Relaxed structures: R-3m RbLuO2(0001) on R-3m RbTbS2(0001)

8 cells of RbLuO2(0001) on 6 of RbTbS2(0001), with [1-210] along [1-100]; the film is strained by +4.5% and +4.5% in the plane and −2.2% along its normal. The learned potential PET-MAD placed the film on the substrate, for up to three pairs of terminations. DFT then relaxed up to 6 Å on each side of the interface, with the rest of the substrate held and the rest of the film rigid, and the same atoms of each slab alone.

The interface (24 Lu, 48 O, 42 Rb, 36 S and 18 Tb atoms), relaxed in r2SCAN+rVV10:
168
Lattice="-6.0929 -3.5177 0 6.0929 -10.5533 0 0 0 56" pbc="T T F"
Rb 2.004 -10.569 7.268
Rb -0.027 -7.052 7.268
Rb -2.058 -3.534 7.268
S 0.004 -11.721 9.338
S 4.049 -11.731 9.312
S -2.027 -8.203 9.338
S 2.018 -8.214 9.312
S -4.058 -4.685 9.338
S -0.013 -4.696 9.312
Tb 2.007 -12.91 10.807
Tb -0.024 -9.392 10.807
Tb 4.074 -9.375 10.762
Tb -2.055 -5.875 10.807
Tb 2.043 -5.857 10.762
Tb 0.012 -2.339 10.762
S 6.075 -10.561 12.263
S 2.043 -10.543 12.264
S 0.012 -7.026 12.264
S 4.045 -7.043 12.263
S -2.019 -3.508 12.264
S 2.014 -3.525 12.263
Rb 0 -11.726 14.57
Rb -2.031 -8.208 14.57
Rb 2.031 -8.208 14.57
Rb -4.062 -4.69 14.57
Rb 0 -4.69 14.57
Rb -2.031 -1.173 14.57
S 0 -9.381 16.897
S 4.062 -9.381 16.897
S -2.031 -5.863 16.897
S 2.031 -5.863 16.897
S -4.062 -2.345 16.897
S 0 -2.345 16.897
Tb 2.031 -10.553 18.375
Tb 0 -7.035 18.375
Tb 4.062 -7.035 18.375
Tb -2.031 -3.518 18.375
Tb 2.031 -3.518 18.375
Tb 0 0 18.375
S 0 -11.726 19.853
S -2.031 -8.208 19.853
S 2.031 -8.208 19.853
S -4.062 -4.69 19.853
S 0 -4.69 19.853
S -2.031 -1.173 19.853
Rb 0 -9.381 22.18
Rb 4.062 -9.381 22.18
Rb -2.031 -5.863 22.18
Rb 2.031 -5.863 22.18
Rb -4.062 -2.345 22.18
Rb 0 -2.345 22.18
S 2.041 -10.547 24.505
S -4.039 -7.02 24.52
S 0.003 -7.039 24.516
S 4.037 -7.021 24.508
S -2.028 -3.515 24.516
S 0.007 -0.026 24.506
Tb -0.014 -11.733 25.95
Tb -2.033 -8.2 26.019
Tb 2.024 -8.202 25.99
Tb -4.047 -4.688 26.015
Tb 0.027 -4.679 25.974
Tb -2.024 -1.179 25.992
S 1.987 -12.866 27.436
S -0.016 -9.43 27.43
S 4.074 -9.389 27.466
S 2.016 -5.852 27.525
S -1.948 -5.822 27.454
S 0.012 -2.359 27.515
Rb 2.075 -10.356 29.767
Rb 3.869 -7.096 29.845
Rb 0.005 -0.141 29.828
Rb 0.12 -4.549 30.035
Rb 0.061 -7.789 30.078
Rb -3.253 -6.378 30.148
Rb -2.701 -2.874 30.144
O 2.102 -8.064 32.048
O 2.158 -11.627 32.123
O -0.898 -9.756 32.091
O -0.974 -6.262 32.065
O -3.971 -4.51 32.079
O 2.093 -4.538 32.113
O -0.901 -2.775 32.114
O 5.145 -9.81 32.163
Lu 1.085 -9.803 33.137
Lu -1.953 -8.067 33.141
Lu 4.156 -8.085 33.121
Lu 1.135 -6.287 33.145
Lu 1.112 -13.309 33.151
Lu 4.154 -11.55 33.156
Lu -1.944 -4.547 33.194
Lu 1.071 -2.749 33.17
O 0.083 -11.552 34.206
O 3.127 -9.792 34.215
O 0.09 -8.042 34.203
O -2.958 -6.285 34.22
O 3.123 -6.292 34.195
O 0.084 -4.54 34.222
O -2.955 -2.787 34.24
O 0.099 -1.024 34.234
Rb 2.121 -11.566 36.301
Rb -0.925 -9.807 36.301
Rb 5.168 -9.807 36.301
Rb 2.121 -8.048 36.301
Rb -0.925 -6.289 36.301
Rb -3.971 -4.531 36.301
Rb 2.121 -4.53 36.301
Rb -0.925 -2.772 36.301
O 1.106 -13.324 38.391
O 4.153 -11.566 38.391
O 1.106 -9.807 38.391
O -1.94 -8.048 38.391
O 4.153 -8.048 38.391
O 1.106 -6.289 38.391
O -1.94 -4.53 38.391
O 1.106 -2.771 38.391
Lu 0.091 -11.566 39.452
Lu 3.137 -9.807 39.452
Lu 0.091 -8.048 39.452
Lu -2.956 -6.29 39.452
Lu 3.137 -6.29 39.452
Lu 0.091 -4.531 39.452
Lu -2.956 -2.772 39.452
Lu 0.091 -1.013 39.452
O 2.123 -11.567 40.514
O -0.924 -9.808 40.514
O 5.169 -9.808 40.514
O 2.123 -8.049 40.514
O -0.924 -6.29 40.514
O -3.97 -4.531 40.514
O 2.123 -4.531 40.514
O -0.924 -2.773 40.514
Rb 1.106 -13.325 42.602
Rb 4.152 -11.566 42.602
Rb 1.106 -9.807 42.602
Rb -1.94 -8.048 42.602
Rb 4.152 -8.048 42.602
Rb 1.106 -6.289 42.602
Rb -1.941 -4.531 42.602
Rb 1.106 -2.772 42.602
O 3.129 -9.824 44.63
O 0.082 -8.066 44.63
O -2.964 -6.307 44.63
O 0.082 -1.03 44.63
O 0.109 -11.536 44.675
O 3.156 -6.259 44.675
O 0.109 -4.5 44.675
O -2.937 -2.741 44.675
Lu 5.178 -9.789 45.71
Lu 2.132 -8.03 45.71
Lu -0.915 -6.271 45.71
Lu -3.961 -4.512 45.71
Lu 2.115 -11.582 45.812
Lu -0.932 -9.823 45.812
Lu 2.115 -4.546 45.812
Lu -0.932 -2.787 45.812
O 1.082 -13.368 46.758
O 4.128 -8.091 46.758
O 1.082 -6.333 46.758
O -1.965 -4.574 46.758
O 4.192 -11.499 46.856
O 1.145 -9.741 46.856
O -1.901 -7.982 46.856
O 1.145 -2.705 46.856
Rb 3.196 -9.712 48.699
Rb 0.149 -7.953 48.699
Rb -2.897 -6.194 48.699
Rb 0.149 -0.918 48.699

The strained slab of R-3m RbLuO2(0001) alone (24 Lu, 48 O and 24 Rb atoms), relaxed in r2SCAN+rVV10:
96
Lattice="-6.0929 -3.5177 0 6.0929 -10.5533 0 0 0 32" pbc="T T F"
Rb 3.076 -9.906 6.835
Rb 0.03 -8.147 6.835
Rb -3.016 -6.388 6.835
Rb 0.03 -1.112 6.835
O 5.126 -9.874 8.594
O 2.08 -8.115 8.594
O -0.967 -6.356 8.594
O -4.013 -4.597 8.594
O 2.146 -11.519 8.709
O -0.901 -9.76 8.709
O 2.146 -4.483 8.709
O -0.901 -2.724 8.709
Lu 1.117 -13.3 9.636
Lu 4.163 -8.023 9.636
Lu 1.117 -6.264 9.636
Lu -1.929 -4.505 9.636
Lu 4.14 -11.581 9.751
Lu 1.094 -9.822 9.751
Lu -1.953 -8.063 9.751
Lu 1.094 -2.787 9.751
O 0.069 -11.598 10.732
O 3.115 -6.321 10.732
O 0.069 -4.562 10.732
O -2.978 -2.804 10.732
O 3.148 -9.782 10.786
O 0.101 -8.023 10.786
O -2.945 -6.265 10.786
O 0.101 -0.988 10.786
Rb 2.119 -11.565 12.849
Rb -0.927 -9.806 12.849
Rb 5.166 -9.806 12.849
Rb 2.119 -8.047 12.849
Rb -0.927 -6.288 12.849
Rb -3.974 -4.529 12.849
Rb 2.119 -4.529 12.849
Rb -0.927 -2.77 12.849
O 1.104 -13.323 14.939
O 4.151 -11.564 14.939
O 1.104 -9.805 14.939
O -1.942 -8.046 14.939
O 4.151 -8.046 14.939
O 1.104 -6.288 14.939
O -1.942 -4.529 14.939
O 1.104 -2.77 14.939
Lu 0.089 -11.565 15.999
Lu 3.135 -9.806 15.999
Lu 0.089 -8.047 15.999
Lu -2.958 -6.288 15.999
Lu 3.135 -6.288 15.999
Lu 0.089 -4.529 15.999
Lu -2.958 -2.77 15.999
Lu 0.089 -1.012 15.999
O 2.12 -11.566 17.061
O -0.926 -9.807 17.061
O 5.167 -9.807 17.061
O 2.12 -8.048 17.061
O -0.926 -6.289 17.061
O -3.973 -4.53 17.061
O 2.12 -4.53 17.061
O -0.926 -2.771 17.061
Rb 1.104 -13.324 19.15
Rb 4.15 -11.565 19.15
Rb 1.104 -9.806 19.15
Rb -1.943 -8.047 19.15
Rb 4.15 -8.047 19.15
Rb 1.104 -6.288 19.15
Rb -1.943 -4.529 19.15
Rb 1.104 -2.77 19.15
O 0.107 -11.534 21.223
O 3.127 -9.823 21.178
O 0.08 -8.064 21.178
O -2.966 -6.305 21.178
O 3.154 -6.258 21.223
O 0.107 -4.499 21.223
O -2.939 -2.74 21.223
O 0.08 -1.029 21.178
Lu 5.176 -9.787 22.258
Lu 2.13 -8.028 22.258
Lu -0.917 -6.269 22.258
Lu -3.963 -4.511 22.258
Lu 2.112 -11.58 22.36
Lu -0.934 -9.821 22.36
Lu 2.112 -4.545 22.36
Lu -0.934 -2.786 22.36
O 1.08 -13.367 23.306
O 4.126 -8.09 23.306
O 1.08 -6.331 23.306
O -1.967 -4.572 23.306
O 4.189 -11.498 23.404
O 1.143 -9.739 23.404
O -1.903 -7.98 23.404
O 1.143 -2.704 23.404
Rb 3.193 -9.71 25.247
Rb 0.147 -7.952 25.247
Rb -2.9 -6.193 25.247
Rb 0.147 -0.916 25.247
